Relaxed structures: Pm-3m NbIr3(100) on Pm-3m TaIr3(100)

1 cell of NbIr3(100) on 1 of TaIr3(100), with [001] along [010]; the film is strained by −0.1% and −0.1% in the plane and +0.2% along its normal. The learned potential PET-MAD placed the film on the substrate, for up to three pairs of terminations. DFT then relaxed up to 6 Å on each side of the interface, with the rest of the substrate held and the rest of the film rigid, and the same atoms of each slab alone.

The interface (18 Ir, 3 Nb and 3 Ta atoms), relaxed in r2SCAN+rVV10:
24
Lattice="3.886 0 0 0 3.886 0 0 0 34.56" pbc="T T F"
Ir 0.003 1.944 6.657
Ir 1.947 3.883 6.657
Ta 0.002 0.001 8.444
Ir 1.942 1.941 8.486
Ir 1.943 0 10.457
Ir 0 1.941 10.457
Ta 0 0 12.364
Ir 1.943 1.943 12.39
Ir 1.943 0 14.333
Ir 0 1.943 14.332
Ta 3.886 0.001 16.259
Ir 1.943 1.943 16.279
Ir 1.943 0 18.22
Ir 3.886 1.943 18.22
Nb 3.885 0.001 20.152
Ir 1.942 1.943 20.172
Ir 1.942 0.001 22.127
Ir 3.885 1.944 22.127
Nb 3.886 0.002 24.028
Ir 1.942 1.943 24.076
Ir 0.002 1.94 26.04
Ir 1.943 3.885 26.039
Nb 0.003 0.001 27.927
Ir 1.948 1.938 27.908

The strained slab of Pm-3m NbIr3(100) alone (9 Ir and 3 Nb atoms), relaxed in r2SCAN+rVV10:
12
Lattice="3.886 0 0 0 3.886 0 0 0 23.04" pbc="T T F"
Ir 1.941 0.004 6.735
Ir 3.885 1.948 6.734
Nb 3.884 0.005 8.482
Ir 1.941 1.948 8.579
Ir 1.941 0.005 10.532
Ir 3.884 1.947 10.532
Nb 3.884 0.006 12.413
Ir 1.94 1.947 12.461
Ir 1.942 0.003 14.423
Ir 0 1.944 14.425
Nb 0.001 0.005 16.311
Ir 1.947 1.942 16.293

The interface (18 Ir, 3 Nb and 3 Ta atoms), relaxed in r2SCAN+rVV10:
24
Lattice="3.886 0 0 0 3.886 0 0 0 34.56" pbc="T T F"
Ir 1.945 1.939 6.661
Ta 0.005 3.884 6.666
Ir 0.002 1.939 8.544
Ir 1.945 3.885 8.544
Ir 1.942 1.942 10.505
Ta 0.001 3.885 10.552
Ir 0 1.942 12.45
Ir 1.943 3.885 12.45
Ta 0 0 14.426
Ir 1.943 1.943 14.399
Ir 1.943 0 16.351
Ir 3.886 1.943 16.351
Nb 0 0.001 18.32
Ir 1.943 1.943 18.291
Ir 1.942 0.001 20.241
Ir 3.885 1.944 20.241
Nb 3.886 0.001 22.221
Ir 1.943 1.944 22.187
Ir 1.942 0.001 24.117
Ir 3.885 1.943 24.118
Ir 1.942 1.943 26.096
Nb 0.002 0.003 26.156
Ir 0.002 1.946 27.921
Ir 1.947 3.885 27.921

The strained slab of Pm-3m NbIr3(100) alone (9 Ir and 3 Nb atoms), relaxed in r2SCAN+rVV10:
12
Lattice="3.886 0 0 0 3.886 0 0 0 23.04" pbc="T T F"
Nb 3.884 0.005 6.713
Ir 1.941 1.947 6.785
Ir 1.941 0.004 8.619
Ir 3.884 1.947 8.619
Nb 3.884 0.004 10.6
Ir 1.941 1.947 10.599
Ir 1.941 0.005 12.503
Ir 3.884 1.947 12.504
Nb 0.001 0.006 14.542
Ir 1.941 1.947 14.483
Ir 1.946 0.003 16.307
Ir 0.001 1.949 16.307

The interface (18 Ir, 3 Nb and 3 Ta atoms), relaxed in r2SCAN+rVV10:
24
Lattice="3.886 0 0 0 3.886 0 0 0 34.56" pbc="T T F"
Ir 0.003 1.944 6.602
Ir 1.947 3.883 6.602
Ta 0.002 0.001 8.389
Ir 1.942 1.941 8.431
Ir 1.943 0 10.403
Ir 0 1.941 10.403
Ir 1.943 1.942 12.342
Ta 0 3.885 12.29
Ir 0 1.942 14.295
Ir 1.943 3.885 14.295
Ta 0 3.885 16.14
Ir 1.942 1.942 16.267
Ir 1.946 3.885 18.295
Nb 0.003 1.943 18.432
Ir 1.945 1.943 20.27
Ir 0.002 3.885 20.264
Ir 1.946 3.886 22.226
Nb 0.003 1.943 22.288
Ir 1.945 1.943 24.161
Ir 0.002 3.885 24.162
Ir 1.946 3.885 26.14
Nb 0.006 1.945 26.199
Ir 0.006 0.001 27.964
Ir 1.95 1.941 27.964
